Relaxed surfaces of NaBi2Ti2W4 (I4/mmm)

Miller indices refer to the conventional cell with roughly a = 3.3 Å, c = 33.4 Å. A slab's termination, or an adsorbate's site, needn't be the most stable one. Unless it was free, the lattice is the bulk crystal's, which may come from another functional.

A (001) slab (4 Bi, 2 Na, 4 Ti and 8 W atoms), relaxed in r2SCAN:
18
Lattice="4.5794 0 0 0 4.5794 0 0 0 31.634" pbc="T T F"
Na 0 0 7.739
Bi 2.29 0 10.059
Bi 0 2.29 10.059
Ti 0 0 11.982
Ti 2.29 2.29 11.988
W 2.29 0 13.504
W 0 2.29 13.504
W 0 0 15.012
W 2.29 2.29 15.011
W 2.29 0 16.623
W 0 2.29 16.622
W 0 0 18.13
W 2.29 2.29 18.13
Ti 2.29 0 19.646
Ti 0 2.29 19.652
Bi 0 0 21.575
Bi 2.29 2.29 21.575
Na 0 2.29 23.895

A (001) slab (2 Bi, 1 Na, 2 Ti and 4 W atoms), relaxed in r2SCAN with the first 4 atoms held:
9
Lattice="3.2381 0 0 0 3.2381 0 0 0 29.0443" pbc="T T F"
Ti 0 0 11.971
W 1.619 1.619 13.508
W 0 0 15.01
W 1.619 1.619 16.624
Na 0 0 7.327
Bi 1.619 1.619 10
W 0 0 18.129
Ti 1.619 1.619 19.639
Bi 0 0 21.682
